Relaxed surfaces of PdSi9 (I-4m2)

Miller indices refer to the conventional cell with roughly a = 3.9 Å, c = 104.2 Å. A slab's termination, or an adsorbate's site, needn't be the most stable one. Unless it was free, the lattice is the bulk crystal's, which may come from another functional.

A (001) slab with Si beyond the crystal's formula (4 Pd and 37 Si atoms), relaxed in r2SCAN:
41
Lattice="3.8689 0 0 0 3.8689 0 0 0 66.3909" pbc="T T F"
Si 0 0 7.195
Pd 1.934 0 8.616
Pd 0 1.934 8.555
Si 1.934 1.934 10.132
Si 0 1.934 11.51
Si 0 0 12.861
Si 1.934 0 14.213
Si 1.934 1.934 15.57
Si 0 1.934 16.925
Si 0 0 18.281
Si 1.934 0 19.637
Si 1.934 1.934 20.993
Si 0 1.934 22.348
Si 0 0 23.704
Si 1.934 0 25.06
Si 1.934 1.934 26.416
Si 0 1.934 27.772
Si 0 0 29.128
Si 1.934 0 30.484
Si 1.934 1.934 31.84
Si 0 1.934 33.195
Si 0 0 34.551
Si 1.934 0 35.907
Si 1.934 1.934 37.263
Si 0 1.934 38.619
Si 0 0 39.975
Si 1.934 0 41.331
Si 1.934 1.934 42.687
Si 0 1.934 44.043
Si 0 0 45.398
Si 1.934 0 46.754
Si 1.934 1.934 48.11
Si 0 1.934 49.466
Si 0 0 50.821
Si 1.934 0 52.178
Si 1.934 1.934 53.53
Si 0 1.934 54.881
Si 0 0 56.259
Pd 1.934 0 57.775
Pd 0 1.934 57.836
Si 1.934 1.934 59.196

A (001) slab (8 Pd and 72 Si atoms), relaxed in r2SCAN:
80
Lattice="5.4714 0 0 0 5.4714 0 0 0 66.3909" pbc="T T F"
Si 0 0 7.477
Pd 1.382 1.382 8.736
Pd 4.078 1.393 8.744
Pd 1.393 4.078 8.744
Pd 4.089 4.089 8.736
Si 2.736 0 10.156
Si 0 2.736 10.156
Si 1.383 1.383 11.514
Si 4.089 4.089 11.514
Si 0 0 12.839
Si 2.736 2.736 12.877
Si 4.109 1.362 14.21
Si 1.362 4.109 14.21
Si 2.736 0 15.567
Si 0 2.736 15.567
Si 1.37 1.37 16.923
Si 4.102 4.102 16.923
Si 0 0 18.276
Si 2.736 2.736 18.281
Si 4.104 1.367 19.635
Si 1.367 4.104 19.635
Si 2.736 0 20.991
Si 0 2.736 20.991
Si 1.368 1.368 22.347
Si 4.103 4.103 22.347
Si 0 0 23.703
Si 2.736 2.736 23.703
Si 4.104 1.368 25.059
Si 1.368 4.104 25.059
Si 2.736 0 26.415
Si 0 2.736 26.415
Si 1.368 1.368 27.771
Si 4.104 4.104 27.771
Si 0 0 29.127
Si 2.736 2.736 29.127
Si 4.104 1.368 30.483
Si 1.368 4.104 30.483
Si 2.736 0 31.839
Si 0 2.736 31.839
Si 1.368 1.368 33.195
Si 4.104 4.104 33.195
Si 0 0 34.551
Si 2.736 2.736 34.551
Si 4.104 1.368 35.907
Si 1.368 4.104 35.907
Si 2.736 0 37.263
Si 0 2.736 37.264
Si 1.368 1.368 38.62
Si 4.104 4.104 38.62
Si 0 0 39.976
Si 2.736 2.736 39.976
Si 4.104 1.368 41.332
Si 1.368 4.103 41.332
Si 2.736 0 42.688
Si 0 2.736 42.688
Si 1.368 1.368 44.044
Si 4.103 4.104 44.044
Si 0 0 45.4
Si 2.736 2.736 45.4
Si 4.104 1.369 46.756
Si 1.367 4.103 46.756
Si 2.736 0 48.11
Si 0 2.736 48.115
Si 1.37 1.366 49.468
Si 4.102 4.105 49.468
Si 0 0 50.824
Si 2.736 2.736 50.824
Si 4.109 1.373 52.181
Si 1.362 4.098 52.181
Si 2.736 0 53.514
Si 0 2.736 53.552
Si 1.383 1.353 54.877
Si 4.089 4.119 54.877
Si 0 0 56.235
Si 2.736 2.736 56.235
Pd 4.078 1.343 57.647
Pd 1.393 4.129 57.647
Pd 1.382 1.354 57.655
Pd 4.089 4.118 57.655
Si 0 2.736 58.914

A (001) slab with Si70 beyond the crystal's formula (8 Pd and 142 Si atoms), relaxed in r2SCAN:
150
Lattice="5.4714 0 0 0 5.4714 0 0 0 112.4914" pbc="T T F"
Si 0.467 0.471 7.129
Si 2.043 2.046 7.737
Si 4.163 1.323 8.464
Si 1.32 4.167 8.464
Si 5.389 2.809 9.852
Si 2.807 5.392 9.852
Si 1.371 1.373 11.123
Si 4.11 4.112 11.314
Si 0.034 0.036 12.574
Si 2.711 2.713 12.571
Si 4.107 1.374 13.928
Si 1.373 4.108 13.927
Si 5.465 2.752 15.283
Si 2.751 5.465 15.284
Si 1.375 1.375 16.626
Si 4.11 4.11 16.652
Si 0.012 0.011 17.995
Si 2.739 2.738 17.995
Si 4.113 1.376 19.351
Si 1.377 4.112 19.351
Si 2.747 0.007 20.707
Si 0.008 2.746 20.706
Si 1.378 1.377 22.06
Si 4.114 4.113 22.064
Si 0.011 0.01 23.418
Si 2.746 2.744 23.418
Si 4.114 1.377 24.774
Si 1.378 4.113 24.774
Si 2.746 0.008 26.129
Si 0.01 2.744 26.13
Si 1.377 1.375 27.485
Si 4.113 4.111 27.485
Si 0.01 0.007 28.841
Si 2.745 2.743 28.841
Si 4.112 1.374 30.197
Si 1.376 4.109 30.197
Si 2.744 0.005 31.553
Si 0.008 2.741 31.553
Si 1.375 1.372 32.908
Si 4.11 4.108 32.908
Si 0.006 0.004 34.264
Si 2.742 2.74 34.264
Si 4.109 1.371 35.62
Si 1.373 4.107 35.62
Si 2.74 0.003 36.975
Si 0.005 2.739 36.975
Si 1.372 1.37 38.331
Si 4.107 4.106 38.331
Si 0.003 0.003 39.687
Si 2.739 2.739 39.687
Si 4.106 1.37 41.042
Si 1.37 4.106 41.042
Si 2.737 0.003 42.398
Si 0.001 2.739 42.398
Si 1.368 1.37 43.753
Si 4.104 4.106 43.753
Si 5.471 0.003 45.109
Si 2.735 2.739 45.109
Si 4.102 1.371 46.464
Si 1.366 4.106 46.464
Si 2.733 0.004 47.819
Si 5.468 2.739 47.819
Si 1.364 1.371 49.176
Si 4.099 4.107 49.176
Si 5.466 0.003 50.527
Si 2.731 2.739 50.527
Si 4.097 1.37 51.873
Si 1.361 4.105 51.872
Si 2.728 0.001 53.238
Si 5.464 2.737 53.238
Pd 1.36 1.369 54.745
Pd 4.095 4.104 54.745
Pd 4.096 1.369 54.759
Pd 1.36 4.104 54.759
Si 5.463 0 56.246
Si 2.728 2.736 56.246
Pd 1.36 1.367 57.732
Pd 4.095 1.367 57.746
Pd 1.36 4.103 57.746
Pd 4.096 4.103 57.732
Si 5.464 2.734 59.253
Si 2.728 5.47 59.254
Si 1.361 1.366 60.619
Si 4.097 4.102 60.619
Si 2.73 2.732 61.964
Si 5.466 5.468 61.964
Si 4.099 1.365 63.316
Si 1.364 4.101 63.316
Si 5.468 2.732 64.672
Si 2.733 5.468 64.672
Si 1.366 1.365 66.027
Si 4.102 4.101 66.027
Si 2.735 2.732 67.383
Si 5.47 5.468 67.383
Si 4.104 1.365 68.738
Si 1.368 4.101 68.738
Si 0.001 2.733 70.094
Si 2.737 5.468 70.094
Si 1.37 1.365 71.449
Si 4.106 4.101 71.449
Si 2.739 2.733 72.805
Si 0.003 5.468 72.805
Si 4.107 1.365 74.16
Si 1.371 4.101 74.161
Si 0.004 2.732 75.516
Si 2.74 5.468 75.516
Si 1.373 1.365 76.872
Si 4.109 4.1 76.872
Si 2.742 2.731 78.228
Si 0.006 5.467 78.227
Si 4.111 1.364 79.583
Si 1.375 4.099 79.583
Si 0.008 2.73 80.939
Si 2.744 5.466 80.939
Si 1.376 1.362 82.295
Si 4.112 4.098 82.295
Si 2.745 2.729 83.65
Si 0.01 5.465 83.65
Si 4.113 1.36 85.006
Si 1.377 4.096 85.006
Si 0.011 2.727 86.362
Si 2.746 5.463 86.362
Si 1.378 1.359 87.718
Si 4.114 4.095 87.718
Si 2.747 2.726 89.073
Si 0.01 5.463 89.073
Si 4.114 1.358 90.431
Si 1.378 4.094 90.427
Si 0.011 2.729 91.785
Si 2.744 5.461 91.785
Si 1.377 1.359 93.141
Si 4.113 4.095 93.141
Si 2.747 2.725 94.497
Si 0.003 5.469 94.496
Si 1.375 4.097 95.839
Si 4.11 1.361 95.865
Si 0.016 2.742 97.208
Si 2.73 5.456 97.208
Si 1.371 1.362 98.564
Si 4.108 4.099 98.564
Si 5.447 0.023 99.921
Si 2.77 2.7 99.917
Si 1.374 4.095 101.177
Si 4.107 1.362 101.368
Si 0.071 2.816 102.639
Si 2.653 5.398 102.639
Si 1.428 1.412 104.028
Si 4.056 4.041 104.027
Si 4.778 0.69 104.755
Si 3.203 2.265 105.362

A (001) slab with Si66 beyond the crystal's formula (8 Pd and 138 Si atoms), relaxed in r2SCAN:
146
Lattice="5.4714 0 0 0 5.4714 0 0 0 109.7579" pbc="T T F"
Si 3.638 4.573 7.102
Si 2.063 0.676 7.712
Si 2.785 2.797 8.437
Si 5.413 5.426 8.437
Si 4.188 1.441 9.825
Si 1.299 4.023 9.825
Si 2.734 0.006 11.096
Si 5.467 2.744 11.288
Si 1.395 1.345 12.545
Si 4.071 4.14 12.548
Si 0 0.006 13.901
Si 2.734 2.74 13.901
Si 4.114 1.384 15.257
Si 1.357 4.099 15.257
Si 2.734 0.007 16.601
Si 5.47 2.742 16.626
Si 1.37 1.371 17.969
Si 4.098 4.115 17.969
Si 5.47 0.008 19.325
Si 2.734 2.743 19.325
Si 4.103 1.377 20.682
Si 1.364 4.11 20.682
Si 2.734 0.008 22.036
Si 5.47 2.743 22.04
Si 1.367 1.375 23.394
Si 4.101 4.112 23.394
Si 5.47 0.007 24.75
Si 2.735 2.743 24.75
Si 4.103 1.375 26.106
Si 1.366 4.11 26.106
Si 2.735 0.006 27.462
Si 5.471 2.742 27.463
Si 1.367 1.373 28.819
Si 4.103 4.109 28.819
Si 0 0.005 30.175
Si 2.735 2.741 30.175
Si 4.103 1.372 31.531
Si 1.367 4.108 31.531
Si 2.736 0.004 32.887
Si 0 2.739 32.887
Si 1.367 1.371 34.243
Si 4.103 4.107 34.243
Si 0 0.003 35.599
Si 2.736 2.738 35.599
Si 4.103 1.37 36.956
Si 1.367 4.106 36.956
Si 2.735 0.002 38.312
Si 0 2.737 38.312
Si 1.367 1.369 39.668
Si 4.103 4.105 39.668
Si -0.001 0.001 41.024
Si 2.735 2.737 41.024
Si 4.103 1.368 42.38
Si 1.367 4.104 42.38
Si 2.735 0 43.736
Si 5.471 2.736 43.736
Si 1.367 1.368 45.092
Si 4.103 4.104 45.092
Si 5.471 0 46.448
Si 2.735 2.735 46.448
Si 4.103 1.367 47.806
Si 1.367 4.103 47.806
Si 5.471 2.735 49.158
Si 2.735 5.47 49.158
Si 1.367 1.366 50.504
Si 4.102 4.102 50.504
Si 2.735 2.733 51.87
Si -0.001 5.469 51.87
Pd 1.368 1.365 53.393
Pd 4.103 1.365 53.378
Pd 1.367 4.101 53.378
Pd 4.103 4.101 53.393
Si 0 2.733 54.879
Si 2.736 5.469 54.879
Pd 1.368 1.365 56.38
Pd 4.104 1.365 56.365
Pd 1.368 4.101 56.365
Pd 4.104 4.101 56.38
Si 2.736 2.733 57.888
Si 0 5.469 57.888
Si 4.105 1.366 59.254
Si 1.369 4.102 59.254
Si 0.001 2.735 60.6
Si 2.737 5.47 60.6
Si 1.369 1.367 61.952
Si 4.105 4.103 61.952
Si 0.001 0 63.31
Si 2.737 2.735 63.31
Si 4.104 1.368 64.666
Si 1.369 4.104 64.666
Si 2.736 0 66.022
Si 0.001 2.736 66.022
Si 1.369 1.368 67.378
Si 4.104 4.104 67.378
Si 0.001 0.001 68.734
Si 2.736 2.737 68.734
Si 4.104 1.369 70.09
Si 1.369 4.105 70.09
Si 2.736 0.002 71.446
Si 0 2.737 71.446
Si 1.368 1.37 72.802
Si 4.104 4.106 72.802
Si 0 0.003 74.159
Si 2.736 2.738 74.159
Si 4.104 1.371 75.515
Si 1.368 4.107 75.515
Si 2.736 0.004 76.871
Si 0 2.74 76.871
Si 1.368 1.372 78.227
Si 4.104 4.108 78.227
Si 0 0.005 79.583
Si 2.736 2.741 79.583
Si 4.104 1.374 80.939
Si 1.369 4.109 80.939
Si 2.736 0.006 82.295
Si 0.001 2.742 82.296
Si 1.369 1.374 83.652
Si 4.105 4.111 83.652
Si 0.001 0.007 85.008
Si 2.737 2.743 85.008
Si 4.106 1.376 86.364
Si 1.369 4.11 86.364
Si 2.737 0.008 87.718
Si 0.002 2.743 87.722
Si 1.371 1.374 89.076
Si 4.104 4.113 89.076
Si 0.002 0.008 90.433
Si 2.738 2.743 90.432
Si 4.109 1.379 91.789
Si 1.365 4.107 91.789
Si 2.737 0.007 93.132
Si 0.002 2.742 93.157
Si 1.379 1.363 94.501
Si 4.094 4.12 94.501
Si 0.001 0.005 95.857
Si 2.736 2.742 95.857
Si 4.136 1.404 97.21
Si 1.341 4.081 97.213
Si 2.74 0.008 98.47
Si 0.002 2.741 98.662
Si 1.437 1.287 99.933
Si 4.019 4.177 99.933
Si 5.422 0.062 101.321
Si 2.794 2.69 101.321
Si 0.673 3.412 102.046
Si 4.569 1.837 102.656

A (001) slab with Si62 beyond the crystal's formula (8 Pd and 134 Si atoms), relaxed in r2SCAN:
142
Lattice="5.4714 0 0 0 5.4714 0 0 0 107.0664" pbc="T T F"
Si 2.273 2.26 7.116
Si 0.698 0.685 7.725
Si 4.049 1.408 8.451
Si 1.421 4.036 8.451
Si 5.406 2.81 9.839
Si 2.824 5.393 9.839
Si 1.371 1.357 11.11
Si 4.103 4.09 11.302
Si 0.031 0.018 12.558
Si 2.707 2.694 12.562
Si 4.108 1.358 13.915
Si 1.371 4.095 13.915
Si 5.464 2.737 15.271
Si 2.749 5.452 15.271
Si 1.37 1.359 16.614
Si 4.106 4.094 16.639
Si 2.733 2.723 17.983
Si 0.006 5.467 17.983
Si 4.105 1.359 19.339
Si 1.369 4.095 19.339
Si 5.47 2.729 20.695
Si 2.738 5.461 20.695
Si 1.368 1.36 22.049
Si 4.104 4.095 22.053
Si 2.735 2.727 23.407
Si 0 5.464 23.407
Si 4.103 1.36 24.763
Si 1.367 4.096 24.763
Si 5.47 2.729 26.119
Si 2.735 5.464 26.119
Si 1.367 1.361 27.475
Si 4.102 4.097 27.475
Si 2.734 2.729 28.831
Si 5.47 5.465 28.831
Si 4.102 1.361 30.187
Si 1.366 4.097 30.187
Si 5.469 2.73 31.543
Si 2.733 5.465 31.543
Si 1.365 1.362 32.899
Si 4.101 4.097 32.899
Si 2.732 2.73 34.255
Si 5.468 5.466 34.255
Si 4.1 1.362 35.612
Si 1.364 4.097 35.611
Si 5.467 2.73 36.968
Si 2.731 5.466 36.968
Si 1.363 1.362 38.324
Si 4.098 4.098 38.324
Si 2.73 2.731 39.68
Si 5.465 5.466 39.68
Si 4.097 1.362 41.036
Si 1.361 4.098 41.036
Si 5.464 2.731 42.392
Si 2.728 5.467 42.392
Si 1.36 1.363 43.748
Si 4.096 4.099 43.748
Si 2.727 2.732 45.103
Si 5.462 5.468 45.103
Si 4.094 1.364 46.461
Si 1.358 4.1 46.46
Si 5.461 2.733 47.813
Si 2.725 5.469 47.813
Si 1.357 1.365 49.158
Si 4.092 4.101 49.158
Si 2.723 2.735 50.525
Si 5.458 5.47 50.525
Pd 1.354 1.367 52.047
Pd 4.09 1.367 52.032
Pd 1.355 4.103 52.032
Pd 4.09 4.103 52.047
Si 2.722 0 53.533
Si 5.458 2.736 53.533
Pd 1.355 1.369 55.034
Pd 4.09 1.368 55.02
Pd 1.354 4.104 55.02
Pd 4.09 4.104 55.034
Si 5.458 0.001 56.542
Si 2.723 2.737 56.542
Si 4.092 1.371 57.908
Si 1.357 4.106 57.908
Si 2.725 0.003 59.254
Si 5.461 2.739 59.254
Si 1.358 1.372 60.606
Si 4.094 4.107 60.606
Si 5.462 0.004 61.963
Si 2.727 2.74 61.963
Si 4.096 1.373 63.319
Si 1.36 4.108 63.319
Si 2.728 0.005 64.675
Si 5.464 2.74 64.675
Si 1.361 1.373 66.031
Si 4.097 4.109 66.031
Si 5.465 0.005 67.387
Si 2.73 2.741 67.387
Si 4.098 1.374 68.743
Si 1.363 4.109 68.743
Si 2.731 0.006 70.099
Si 5.467 2.741 70.099
Si 1.364 1.374 71.455
Si 4.099 4.11 71.455
Si 5.468 0.006 72.811
Si 2.732 2.742 72.811
Si 4.101 1.374 74.167
Si 1.365 4.11 74.167
Si 2.733 0.006 75.523
Si 5.469 2.742 75.523
Si 1.366 1.375 76.879
Si 4.102 4.11 76.879
Si 5.47 0.007 78.235
Si 2.734 2.742 78.235
Si 4.103 1.375 79.591
Si 1.367 4.111 79.591
Si 2.735 0.007 80.947
Si 5.471 2.743 80.947
Si 1.368 1.376 82.303
Si 4.103 4.111 82.303
Si 5.471 0.008 83.659
Si 2.736 2.743 83.659
Si 4.104 1.376 85.017
Si 1.368 4.112 85.014
Si 2.735 0.007 86.372
Si 0.002 2.746 86.372
Si 1.369 1.377 87.728
Si 4.105 4.113 87.728
Si 5.469 0.013 89.084
Si 2.741 2.741 89.084
Si 1.37 4.113 90.427
Si 4.106 1.377 90.452
Si 0.014 2.755 91.796
Si 2.728 5.47 91.796
Si 1.372 1.378 93.151
Si 4.106 4.112 93.151
Si 5.443 0.041 94.505
Si 2.767 2.718 94.508
Si 1.368 4.117 95.765
Si 4.106 1.379 95.957
Si 0.088 2.815 97.228
Si 2.67 5.397 97.227
Si 1.314 1.328 98.616
Si 4.157 4.171 98.616
Si 3.434 2.051 99.342
Si 5.009 0.476 99.95

A (001) slab with Si58 beyond the crystal's formula (8 Pd and 130 Si atoms), relaxed in r2SCAN:
138
Lattice="5.4714 0 0 0 5.4714 0 0 0 107.0664" pbc="T T F"
Si 0.882 4.563 8.479
Si 4.778 0.667 9.087
Si 0.031 2.787 9.813
Si 2.658 5.415 9.813
Si 1.433 1.43 11.201
Si 4.015 4.013 11.201
Si 5.451 5.466 12.472
Si 2.713 2.733 12.664
Si 4.112 1.334 13.92
Si 1.317 4.129 13.924
Si 5.452 2.729 15.277
Si 2.718 5.466 15.277
Si 1.36 1.372 16.633
Si 4.074 4.087 16.633
Si 2.717 2.73 18.001
Si 5.453 5.465 17.976
Si 4.089 1.358 19.344
Si 1.345 4.102 19.345
Si 5.453 2.73 20.7
Si 2.717 5.466 20.7
Si 1.351 1.364 22.056
Si 4.083 4.096 22.056
Si 2.717 2.73 23.414
Si 5.453 5.466 23.41
Si 4.085 1.361 24.768
Si 1.348 4.098 24.768
Si 5.452 2.73 26.124
Si 2.717 5.466 26.124
Si 1.349 1.363 27.48
Si 4.084 4.098 27.48
Si 2.716 2.73 28.836
Si 5.452 5.466 28.836
Si 4.084 1.362 30.192
Si 1.348 4.098 30.192
Si 5.452 2.731 31.548
Si 2.716 5.467 31.548
Si 1.348 1.363 32.903
Si 4.083 4.099 32.903
Si 2.715 2.731 34.259
Si 5.451 5.467 34.259
Si 4.082 1.363 35.615
Si 1.346 4.099 35.615
Si 5.449 2.732 36.971
Si 2.714 5.468 36.971
Si 1.345 1.364 38.327
Si 4.081 4.1 38.327
Si 2.712 2.732 39.682
Si 5.448 5.468 39.682
Si 4.079 1.364 41.038
Si 1.343 4.1 41.038
Si 5.446 2.732 42.394
Si 2.711 5.468 42.394
Si 1.342 1.364 43.75
Si 4.078 4.1 43.75
Si 2.709 2.732 45.105
Si 5.445 5.468 45.105
Si 4.076 1.364 46.462
Si 1.341 4.1 46.462
Si 5.443 2.733 47.814
Si 2.708 5.468 47.814
Si 1.339 1.364 49.159
Si 4.075 4.1 49.159
Si 2.705 2.734 50.525
Si 5.441 5.47 50.525
Pd 1.336 1.367 52.047
Pd 4.073 1.367 52.033
Pd 1.337 4.102 52.033
Pd 4.072 4.102 52.047
Si 2.704 0 53.533
Si 5.44 2.736 53.533
Pd 1.337 1.369 55.034
Pd 4.072 1.369 55.02
Pd 1.336 4.105 55.02
Pd 4.073 4.105 55.034
Si 5.441 0.002 56.541
Si 2.705 2.738 56.541
Si 4.075 1.371 57.907
Si 1.339 4.107 57.907
Si 2.708 0.003 59.253
Si 5.443 2.739 59.253
Si 1.341 1.371 60.604
Si 4.076 4.107 60.604
Si 5.445 0.003 61.962
Si 2.709 2.739 61.962
Si 4.078 1.372 63.317
Si 1.342 4.107 63.317
Si 2.711 0.003 64.673
Si 5.446 2.739 64.673
Si 1.343 1.372 66.028
Si 4.079 4.107 66.028
Si 5.448 0.003 67.384
Si 2.712 2.739 67.384
Si 4.081 1.372 68.74
Si 1.345 4.108 68.74
Si 2.714 0.004 70.096
Si 5.449 2.74 70.096
Si 1.346 1.372 71.451
Si 4.082 4.108 71.451
Si 5.451 0.004 72.807
Si 2.715 2.74 72.807
Si 4.083 1.373 74.163
Si 1.348 4.108 74.163
Si 2.716 0.005 75.519
Si 5.452 2.741 75.519
Si 1.348 1.373 76.875
Si 4.084 4.109 76.875
Si 5.452 0.005 78.231
Si 2.716 2.741 78.23
Si 4.084 1.374 79.586
Si 1.349 4.109 79.586
Si 2.717 0.006 80.942
Si 5.452 2.741 80.942
Si 1.348 1.373 82.298
Si 4.085 4.11 82.298
Si 5.453 0.006 83.656
Si 2.717 2.742 83.652
Si 4.083 1.375 85.01
Si 1.351 4.108 85.01
Si 2.717 0.006 86.366
Si 5.453 2.742 86.366
Si 1.345 1.37 87.722
Si 4.089 4.114 87.722
Si 5.453 0.006 89.091
Si 2.717 2.742 89.065
Si 4.074 1.385 90.434
Si 1.36 4.099 90.434
Si 2.718 0.006 91.789
Si 5.452 2.743 91.789
Si 1.317 1.342 93.143
Si 4.112 4.137 93.146
Si 2.713 2.738 94.403
Si 5.451 0.005 94.594
Si 4.015 1.458 95.865
Si 1.433 4.041 95.865
Si 2.658 0.056 97.253
Si 0.031 2.684 97.253
Si 4.778 4.804 97.979
Si 0.882 0.908 98.588

A (001) slab with Si54 beyond the crystal's formula (8 Pd and 126 Si atoms), relaxed in r2SCAN:
134
Lattice="5.4714 0 0 0 5.4714 0 0 0 104.3628" pbc="T T F"
Si 2.244 5.009 8.487
Si 0.669 3.434 9.094
Si 1.392 1.314 9.821
Si 4.02 4.157 9.821
Si 5.377 0.088 11.209
Si 2.795 2.67 11.208
Si 1.342 4.106 12.479
Si 4.075 1.368 12.671
Si 0.003 2.767 13.927
Si 2.679 5.443 13.931
Si 1.342 1.372 15.284
Si 4.079 4.107 15.284
Si 5.436 0.014 16.64
Si 2.721 2.729 16.64
Si 4.077 1.37 18.008
Si 1.342 4.106 17.983
Si 5.449 2.742 19.351
Si 2.705 5.47 19.351
Si 1.341 1.37 20.707
Si 4.077 4.106 20.707
Si 5.443 0.004 22.063
Si 2.71 2.737 22.063
Si 4.077 1.371 23.421
Si 1.341 4.106 23.417
Si 2.708 0.002 24.774
Si 5.445 2.739 24.775
Si 1.341 1.371 26.13
Si 4.077 4.107 26.13
Si 5.445 0.003 27.486
Si 2.709 2.739 27.486
Si 4.077 1.371 28.842
Si 1.342 4.107 28.841
Si 2.71 0.003 30.198
Si 5.446 2.739 30.198
Si 1.342 1.371 31.553
Si 4.078 4.107 31.553
Si 5.446 0.003 32.909
Si 2.71 2.739 32.909
Si 4.078 1.371 34.265
Si 1.343 4.107 34.265
Si 2.711 0.003 35.62
Si 5.447 2.739 35.62
Si 1.343 1.371 36.976
Si 4.079 4.107 36.976
Si 5.447 0.003 38.332
Si 2.711 2.739 38.332
Si 4.079 1.371 39.687
Si 1.344 4.106 39.687
Si 2.712 0.002 41.043
Si 5.447 2.738 41.043
Si 1.344 1.37 42.399
Si 4.079 4.106 42.399
Si 5.448 0.002 43.754
Si 2.712 2.738 43.754
Si 4.08 1.37 45.111
Si 1.344 4.105 45.111
Si 2.712 0.001 46.462
Si 5.448 2.737 46.462
Si 1.344 1.369 47.808
Si 4.08 4.104 47.807
Si 5.448 0 49.173
Si 2.712 2.736 49.173
Pd 1.344 1.368 50.694
Pd 4.08 1.368 50.681
Pd 1.344 4.104 50.681
Pd 4.08 4.104 50.695
Si 2.712 0 52.181
Si 5.447 2.736 52.181
Pd 1.344 1.368 53.682
Pd 4.08 1.368 53.668
Pd 1.344 4.103 53.668
Pd 4.08 4.104 53.682
Si 5.448 0 55.19
Si 2.712 2.735 55.19
Si 4.08 1.367 56.555
Si 1.344 4.103 56.555
Si 5.448 2.735 57.901
Si 2.712 5.47 57.901
Si 1.344 1.366 59.252
Si 4.08 4.102 59.252
Si 2.712 2.734 60.609
Si 5.448 5.469 60.609
Si 4.079 1.366 61.964
Si 1.344 4.101 61.964
Si 5.447 2.733 63.32
Si 2.712 5.469 63.32
Si 1.344 1.365 64.675
Si 4.079 4.101 64.675
Si 2.711 2.733 66.031
Si 5.447 5.469 66.031
Si 4.079 1.365 67.387
Si 1.343 4.1 67.387
Si 5.447 2.733 68.742
Si 2.711 5.468 68.742
Si 1.343 1.364 70.098
Si 4.078 4.1 70.098
Si 2.71 2.732 71.454
Si 5.446 5.468 71.454
Si 4.078 1.364 72.809
Si 1.342 4.1 72.809
Si 5.446 2.732 74.165
Si 2.71 5.468 74.165
Si 1.342 1.364 75.521
Si 4.077 4.1 75.521
Si 2.709 2.733 76.877
Si 5.445 5.468 76.877
Si 4.077 1.365 78.232
Si 1.341 4.1 78.232
Si 5.445 2.732 79.588
Si 2.708 5.469 79.588
Si 1.341 1.365 80.946
Si 4.077 4.101 80.942
Si 2.71 2.735 82.3
Si 5.443 5.467 82.3
Si 4.077 1.366 83.656
Si 1.341 4.101 83.656
Si 2.705 0.001 85.012
Si 5.449 2.729 85.012
Si 1.342 1.365 86.38
Si 4.077 4.101 86.355
Si 2.721 2.743 87.723
Si 5.436 5.457 87.723
Si 4.079 1.365 89.079
Si 1.342 4.099 89.079
Si 2.679 0.028 90.432
Si 0.003 2.704 90.435
Si 4.075 4.104 91.692
Si 1.342 1.365 91.884
Si 2.795 2.801 93.154
Si 5.377 5.383 93.154
Si 4.02 1.314 94.542
Si 1.392 4.158 94.542
Si 0.669 2.038 95.268
Si 2.244 0.463 95.876
